Relaxed surfaces of Y3GeO7 (C2221)

Miller indices refer to the conventional cell with roughly a = 7.4 Å, b = 10.5 Å, c = 7.4 Å. A slab's termination, or an adsorbate's site, needn't be the most stable one. Unless it was free, the lattice is the bulk crystal's, which may come from another functional.

A (011) slab with N added as an adsorbate (6 Ge, 1 N, 42 O and 18 Y atoms, net moment 3 μB), relaxed in RPBE with the first 41 atoms held:
67
Lattice="7.5354 0 0 0 12.8199 0 0 0 23.5915" pbc="T T F"
O 0.044 0.401 6.534
O 1.522 2.939 6.716
O 5.967 3.063 6.672
O 2.624 9.774 6.843
O 3.8 0.053 6.917
O 7.515 6.334 6.938
O 5.215 9.648 6.924
Y 1.876 11.923 7.443
Ge 7.408 2.137 7.478
Y 5.722 11.871 7.459
Y 4.009 2.138 7.601
Y 7.194 8.462 7.553
Y 1.672 5.159 7.699
Ge 3.832 8.641 7.697
Y 5.848 5.144 7.786
O 2.426 7.407 7.936
O 0.068 10.689 8.034
O 5.193 7.362 8.064
O 3.744 4.386 8.215
O 1.297 1.21 8.436
O 6.037 1.202 8.451
O 0.014 3.731 8.654
O 3.752 9.059 9.498
O 2.24 11.61 9.636
O 5.177 11.574 9.567
O 3.713 2.026 9.833
O 7.505 8.498 9.77
O 1.491 5.427 9.932
O 6.169 5.492 9.987
Y 1.999 7.629 10.366
Y 3.505 4.271 10.546
Ge 7.514 4.271 10.546
Y 5.512 7.632 10.494
Y 0.221 10.681 10.546
Ge 3.79 10.681 10.546
Y 5.512 0.91 10.597
Y 1.999 0.913 10.726
O 6.169 3.05 11.104
O 1.491 3.116 11.16
O 7.505 0.044 11.321
O 3.713 6.516 11.258
O 2.202 9.91 11.54
O 5.193 9.902 11.608
O 3.772 12.429 11.659
O 7.528 4.861 12.4
O 1.167 7.479 12.451
O 5.957 7.394 12.65
O 3.755 4.089 12.878
Y 5.889 3.542 13.339
Ge 3.775 0.174 13.354
O 2.214 0.978 13.368
O 5.293 1.047 13.405
Y 1.626 3.648 13.437
Y 7.51 0.26 13.547
Y 3.952 6.387 13.496
Ge 7.475 6.52 13.642
Y 1.676 9.181 13.711
Y 5.723 9.296 13.73
O 0.005 10.885 13.691
O 0.014 2.368 14.203
O 3.712 8.472 14.226
O 1.567 5.676 14.326
O 5.957 5.513 14.377
O 3.903 11.523 14.552
O 7.456 8.13 14.659
N 3.87 11.789 15.997
O 3.698 0.101 16.287

A (011) slab with N added as an adsorbate (6 Ge, 1 N, 42 O and 18 Y atoms, net moment 3 μB), relaxed in RPBE with the first 41 atoms held:
67
Lattice="7.5354 0 0 0 12.8199 0 0 0 23.5915" pbc="T T F"
O 0.044 0.401 6.534
O 1.522 2.939 6.716
O 5.967 3.063 6.672
O 2.624 9.774 6.843
O 3.8 0.053 6.917
O 7.515 6.334 6.938
O 5.215 9.648 6.924
Y 1.876 11.923 7.443
Ge 7.408 2.137 7.478
Y 5.722 11.871 7.459
Y 4.009 2.138 7.601
Y 7.194 8.462 7.553
Y 1.672 5.159 7.699
Ge 3.832 8.641 7.697
Y 5.848 5.144 7.786
O 2.426 7.407 7.936
O 0.068 10.689 8.034
O 5.193 7.362 8.064
O 3.744 4.386 8.215
O 1.297 1.21 8.436
O 6.037 1.202 8.451
O 0.014 3.731 8.654
O 3.752 9.059 9.498
O 2.24 11.61 9.636
O 5.177 11.574 9.567
O 3.713 2.026 9.833
O 7.505 8.498 9.77
O 1.491 5.427 9.932
O 6.169 5.492 9.987
Y 1.999 7.629 10.366
Y 3.505 4.271 10.546
Ge 7.514 4.271 10.546
Y 5.512 7.632 10.494
Y 0.221 10.681 10.546
Ge 3.79 10.681 10.546
Y 5.512 0.91 10.597
Y 1.999 0.913 10.726
O 6.169 3.05 11.104
O 1.491 3.116 11.16
O 7.505 0.044 11.321
O 3.713 6.516 11.258
O 2.267 9.835 11.472
O 5.194 9.922 11.578
O 3.592 12.461 11.838
O 7.526 4.854 12.389
O 1.171 7.415 12.438
O 5.971 7.378 12.647
O 3.78 4.093 12.892
O 5.242 1.228 13.204
O 0.173 10.728 13.222
Y 5.931 3.483 13.301
Y 1.641 3.762 13.421
Y 4.057 6.416 13.495
Ge 4.159 12.678 13.526
Y 7.266 0.024 13.58
Y 1.713 9.131 13.628
Ge 7.459 6.543 13.669
Y 5.766 9.385 13.708
O 0.253 2.152 13.98
O 3.761 8.5 14.195
O 2.491 0.038 14.418
O 5.993 5.471 14.387
O 1.509 5.7 14.389
O 5.254 11.618 14.364
O 7.462 8.169 14.653
N 2.42 0.363 15.88
O 3.428 0.734 16.352

A (011) slab with N added as an adsorbate (6 Ge, 1 N, 42 O and 18 Y atoms, net moment 3 μB), relaxed in RPBE with the first 41 atoms held:
67
Lattice="7.5354 0 0 0 12.8199 0 0 0 23.5915" pbc="T T F"
O 0.044 0.401 6.534
O 1.522 2.939 6.716
O 5.967 3.063 6.672
O 2.624 9.774 6.843
O 3.8 0.053 6.917
O 7.515 6.334 6.938
O 5.215 9.648 6.924
Y 1.876 11.923 7.443
Ge 7.408 2.137 7.478
Y 5.722 11.871 7.459
Y 4.009 2.138 7.601
Y 7.194 8.462 7.553
Y 1.672 5.159 7.699
Ge 3.832 8.641 7.697
Y 5.848 5.144 7.786
O 2.426 7.407 7.936
O 0.068 10.689 8.034
O 5.193 7.362 8.064
O 3.744 4.386 8.215
O 1.297 1.21 8.436
O 6.037 1.202 8.451
O 0.014 3.731 8.654
O 3.752 9.059 9.498
O 2.24 11.61 9.636
O 5.177 11.574 9.567
O 3.713 2.026 9.833
O 7.505 8.498 9.77
O 1.491 5.427 9.932
O 6.169 5.492 9.987
Y 1.999 7.629 10.366
Y 3.505 4.271 10.546
Ge 7.514 4.271 10.546
Y 5.512 7.632 10.494
Y 0.221 10.681 10.546
Ge 3.79 10.681 10.546
Y 5.512 0.91 10.597
Y 1.999 0.913 10.726
O 6.169 3.05 11.104
O 1.491 3.116 11.16
O 7.505 0.044 11.321
O 3.713 6.516 11.258
O 2.282 9.921 11.489
O 5.101 9.946 11.602
O 3.755 0.256 12.076
O 0.013 4.86 12.39
O 1.251 7.464 12.483
O 5.979 7.425 12.643
O 3.766 4.131 12.856
O 7.514 10.579 12.939
Y 5.917 3.613 13.31
Y 1.65 3.667 13.451
Y 3.956 6.459 13.484
Y 7.493 12.649 13.606
Ge 7.506 6.601 13.663
Y 1.727 9.307 13.654
Y 5.73 9.389 13.695
Ge 3.722 12.628 13.825
O 7.533 2.079 13.865
O 3.735 8.531 14.2
O 2.159 11.896 14.186
O 5.309 11.977 14.247
O 6.002 5.538 14.369
O 1.522 5.646 14.361
O 3.537 1.584 14.559
O 7.493 8.23 14.652
N 3.531 1.594 16.03
O 3.128 2.629 16.436

A (011) slab with N added as an adsorbate (6 Ge, 1 N, 42 O and 18 Y atoms, net moment 3 μB), relaxed in RPBE with the first 41 atoms held:
67
Lattice="7.5354 0 0 0 12.8199 0 0 0 23.5915" pbc="T T F"
O 0.044 0.401 6.534
O 1.522 2.939 6.716
O 5.967 3.063 6.672
O 2.624 9.774 6.843
O 3.8 0.053 6.917
O 7.515 6.334 6.938
O 5.215 9.648 6.924
Y 1.876 11.923 7.443
Ge 7.408 2.137 7.478
Y 5.722 11.871 7.459
Y 4.009 2.138 7.601
Y 7.194 8.462 7.553
Y 1.672 5.159 7.699
Ge 3.832 8.641 7.697
Y 5.848 5.144 7.786
O 2.426 7.407 7.936
O 0.068 10.689 8.034
O 5.193 7.362 8.064
O 3.744 4.386 8.215
O 1.297 1.21 8.436
O 6.037 1.202 8.451
O 0.014 3.731 8.654
O 3.752 9.059 9.498
O 2.24 11.61 9.636
O 5.177 11.574 9.567
O 3.713 2.026 9.833
O 7.505 8.498 9.77
O 1.491 5.427 9.932
O 6.169 5.492 9.987
Y 1.999 7.629 10.366
Y 3.505 4.271 10.546
Ge 7.514 4.271 10.546
Y 5.512 7.632 10.494
Y 0.221 10.681 10.546
Ge 3.79 10.681 10.546
Y 5.512 0.91 10.597
Y 1.999 0.913 10.726
O 6.169 3.05 11.104
O 1.491 3.116 11.16
O 7.505 0.044 11.321
O 3.713 6.516 11.258
O 2.147 9.918 11.602
O 5.218 9.89 11.617
O 3.778 12.42 11.56
O 7.501 4.882 12.383
O 1.13 7.498 12.443
O 5.891 7.417 12.667
O 3.74 4.118 12.881
O 5.287 1.048 13.29
Y 5.857 3.539 13.309
O 2.26 0.823 13.359
Y 1.615 3.759 13.433
Ge 3.843 12.752 13.357
Y 4.005 6.339 13.485
Y 7.527 0.506 13.574
Ge 7.409 6.591 13.629
Y 1.758 9.106 13.783
Y 5.474 9.372 13.795
O 0.034 2.478 14.232
O 1.505 5.76 14.334
O 3.679 8.336 14.317
O 0.199 11.08 14.262
O 4.129 11.297 14.265
O 5.958 5.513 14.376
O 7.372 8.263 14.598
N 0.51 11.444 15.584
O 1.259 10.681 16.131

A (011) slab with OH added as an adsorbate (6 Ge, 1 H, 43 O and 18 Y atoms, net moment 5 μB), relaxed in r2SCAN with the first 35 atoms held:
68
Lattice="7.4684 0 0 0 12.4948 0 0 0 23.4885" pbc="T T F"
O 0.087 0.355 6.548
O 5.92 2.908 6.649
O 1.519 2.77 6.719
O 2.648 9.406 6.798
O 7.442 6.088 6.91
O 3.784 12.448 6.895
O 5.156 9.33 6.952
Y 1.881 11.527 7.448
Y 5.699 11.504 7.448
Ge 7.3 2.031 7.497
Y 7.128 8.168 7.54
Y 3.956 2.014 7.568
Y 1.656 4.987 7.71
Ge 3.824 8.318 7.709
Y 5.796 4.915 7.757
O 2.361 7.204 7.949
O 5.119 7.06 8.037
O 0.08 10.342 8.028
O 3.701 4.216 8.195
O 1.263 1.098 8.359
O 5.971 1.111 8.43
O 0.024 3.545 8.632
O 3.762 8.765 9.458
O 2.36 11.239 9.555
O 5.237 11.175 9.563
O 7.402 8.191 9.74
O 3.648 1.898 9.775
O 1.444 5.233 9.913
O 6.115 5.261 9.944
Y 1.967 7.421 10.338
Y 5.443 7.322 10.441
Y 3.478 4.089 10.494
Ge 7.456 4.089 10.494
Ge 3.762 10.336 10.494
Y 7.316 10.336 10.494
Y 5.44 0.852 10.545
Y 1.963 0.764 10.651
O 6.114 2.92 11.04
O 1.446 2.946 11.084
O 3.647 6.276 11.224
O 7.399 12.48 11.243
O 2.375 9.439 11.431
O 5.242 9.492 11.426
O 3.762 11.908 11.529
O 0.046 4.636 12.364
O 5.928 7.039 12.566
O 1.231 7.12 12.589
O 3.719 3.967 12.818
O 5.114 1.113 12.945
O 0.077 10.325 12.949
O 2.363 0.973 13.044
Y 5.811 3.253 13.216
Y 1.678 3.162 13.328
Ge 3.821 12.35 13.277
Y 3.981 6.16 13.423
Ge 7.315 6.181 13.43
Y 7.118 12.49 13.441
Y 1.876 9.133 13.524
Y 5.694 9.171 13.541
O 5.151 11.337 14.037
O 7.426 2.06 14.056
O 3.783 8.209 14.095
O 2.646 11.258 14.187
O 6.05 5.245 14.399
O 1.555 5.412 14.372
O 0.077 7.831 14.418
O 1.26 4.411 15.417
H 0.291 4.533 15.514

A (011) slab with OH added as an adsorbate (6 Ge, 1 H, 43 O and 18 Y atoms, net moment 5 μB), relaxed in r2SCAN with the first 35 atoms held:
68
Lattice="7.4684 0 0 0 12.4948 0 0 0 23.4885" pbc="T T F"
O 0.087 0.355 6.548
O 5.92 2.908 6.649
O 1.519 2.77 6.719
O 2.648 9.406 6.798
O 7.442 6.088 6.91
O 3.784 12.448 6.895
O 5.156 9.33 6.952
Y 1.881 11.527 7.448
Y 5.699 11.504 7.448
Ge 7.3 2.031 7.497
Y 7.128 8.168 7.54
Y 3.956 2.014 7.568
Y 1.656 4.987 7.71
Ge 3.824 8.318 7.709
Y 5.796 4.915 7.757
O 2.361 7.204 7.949
O 5.119 7.06 8.037
O 0.08 10.342 8.028
O 3.701 4.216 8.195
O 1.263 1.098 8.359
O 5.971 1.111 8.43
O 0.024 3.545 8.632
O 3.762 8.765 9.458
O 2.36 11.239 9.555
O 5.237 11.175 9.563
O 7.402 8.191 9.74
O 3.648 1.898 9.775
O 1.444 5.233 9.913
O 6.115 5.261 9.944
Y 1.967 7.421 10.338
Y 5.443 7.322 10.441
Y 3.478 4.089 10.494
Ge 7.456 4.089 10.494
Ge 3.762 10.336 10.494
Y 7.316 10.336 10.494
Y 5.445 0.862 10.553
Y 1.964 0.769 10.654
O 6.148 2.926 11.071
O 1.437 2.952 11.085
O 3.637 6.291 11.211
O 7.402 12.472 11.252
O 2.347 9.422 11.436
O 5.228 9.509 11.434
O 3.765 11.907 11.529
O 0.09 4.655 12.458
O 5.944 7.123 12.519
O 3.758 3.925 12.701
O 1.314 6.986 12.747
O 2.358 0.943 13.048
O 5.126 1.111 12.952
O 0.075 10.314 12.988
Y 1.729 3.143 13.343
Y 5.816 3.261 13.254
Ge 3.829 12.344 13.28
Y 3.878 6.126 13.439
Ge 7.185 6.21 13.408
Y 7.134 0.009 13.452
Y 1.867 9.111 13.543
Y 5.673 9.184 13.552
O 7.454 2.075 14.101
O 3.78 8.216 14.098
O 5.16 11.345 14.052
O 2.667 11.225 14.185
O 5.894 5.303 14.324
O 0.1 7.729 14.472
O 2.074 5.095 14.607
O 2.652 4.019 15.449
H 2.098 4.091 16.236

A (011) slab (6 Ge, 42 O and 18 Y atoms, net moment 6 μB), relaxed in r2SCAN with the first 35 atoms held:
66
Lattice="7.4684 0 0 0 12.4948 0 0 0 23.4885" pbc="T T F"
O 0.087 0.355 6.548
O 5.92 2.908 6.649
O 1.519 2.77 6.719
O 2.648 9.406 6.798
O 7.442 6.088 6.91
O 3.784 12.448 6.895
O 5.156 9.33 6.952
Y 1.881 11.527 7.448
Y 5.699 11.504 7.448
Ge 7.3 2.031 7.497
Y 7.128 8.168 7.54
Y 3.956 2.014 7.568
Y 1.656 4.987 7.71
Ge 3.824 8.318 7.709
Y 5.796 4.915 7.757
O 2.361 7.204 7.949
O 5.119 7.06 8.037
O 0.08 10.342 8.028
O 3.701 4.216 8.195
O 1.263 1.098 8.359
O 5.971 1.111 8.43
O 0.024 3.545 8.632
O 3.762 8.765 9.458
O 2.36 11.239 9.555
O 5.237 11.175 9.563
O 7.402 8.191 9.74
O 3.648 1.898 9.775
O 1.444 5.233 9.913
O 6.115 5.261 9.944
Y 1.967 7.421 10.338
Y 5.443 7.322 10.441
Y 3.478 4.089 10.494
Ge 7.456 4.089 10.494
Ge 3.762 10.336 10.494
Y 7.316 10.336 10.494
Y 5.442 0.855 10.548
Y 1.968 0.757 10.651
O 6.115 2.917 11.043
O 1.444 2.945 11.076
O 3.648 6.28 11.213
O 7.402 12.481 11.249
O 2.36 9.434 11.433
O 5.236 9.497 11.426
O 3.761 11.908 11.531
O 0.023 4.633 12.353
O 1.264 7.081 12.631
O 5.972 7.067 12.559
O 3.701 3.961 12.793
O 2.363 0.976 13.041
O 5.121 1.115 12.951
O 0.079 10.332 12.959
Y 5.797 3.262 13.23
Y 1.656 3.192 13.278
Ge 3.824 12.354 13.279
Y 7.129 0.01 13.449
Y 3.954 6.164 13.419
Ge 7.301 6.146 13.49
Y 1.881 9.148 13.539
Y 5.698 9.169 13.54
O 5.157 11.344 14.038
O 7.442 2.092 14.077
O 3.783 8.224 14.09
O 2.644 11.268 14.189
O 5.921 5.27 14.338
O 1.519 5.408 14.267
O 0.086 7.824 14.44

A (011) slab (6 Ge, 42 O and 18 Y atoms, net moment 6 μB), relaxed in HSE06+D4 with the first 35 atoms held:
66
Lattice="7.4684 0 0 0 12.4948 0 0 0 23.4885" pbc="T T F"
O 0.087 0.355 6.548
O 5.92 2.908 6.649
O 1.519 2.77 6.719
O 2.648 9.406 6.798
O 7.442 6.088 6.91
O 3.784 12.448 6.895
O 5.156 9.33 6.952
Y 1.881 11.527 7.448
Y 5.699 11.504 7.448
Ge 7.3 2.031 7.497
Y 7.128 8.168 7.54
Y 3.956 2.014 7.568
Y 1.656 4.987 7.71
Ge 3.824 8.318 7.709
Y 5.796 4.915 7.757
O 2.361 7.204 7.949
O 5.119 7.06 8.037
O 0.08 10.342 8.028
O 3.701 4.216 8.195
O 1.263 1.098 8.359
O 5.971 1.111 8.43
O 0.024 3.545 8.632
O 3.762 8.765 9.458
O 2.36 11.239 9.555
O 5.237 11.175 9.563
O 7.402 8.191 9.74
O 3.648 1.898 9.775
O 1.444 5.233 9.913
O 6.115 5.261 9.944
Y 1.967 7.421 10.338
Y 5.443 7.322 10.441
Y 3.478 4.089 10.494
Ge 7.456 4.089 10.494
Ge 3.762 10.336 10.494
Y 7.316 10.336 10.494
Y 5.443 0.858 10.526
Y 1.965 0.758 10.625
O 6.124 2.914 11.03
O 1.449 2.941 11.062
O 3.654 6.278 11.195
O 7.399 12.478 11.221
O 2.372 9.429 11.42
O 5.237 9.5 11.411
O 3.758 11.91 11.509
O 0.038 4.626 12.338
O 5.955 7.075 12.541
O 1.225 7.094 12.602
O 3.702 3.964 12.774
O 5.124 1.123 12.909
O 0.084 10.329 12.94
O 2.369 0.96 13.024
Y 1.668 3.147 13.244
Y 5.804 3.259 13.195
Ge 3.832 12.368 13.24
Y 7.101 0.005 13.401
Ge 7.291 6.145 13.435
Y 3.989 6.165 13.38
Y 1.87 9.11 13.493
Y 5.689 9.184 13.503
O 7.438 2.078 14.024
O 3.782 8.22 14.043
O 5.153 11.354 13.993
O 2.677 11.239 14.183
O 5.924 5.263 14.287
O 1.5 5.364 14.272
O 0.088 7.808 14.415
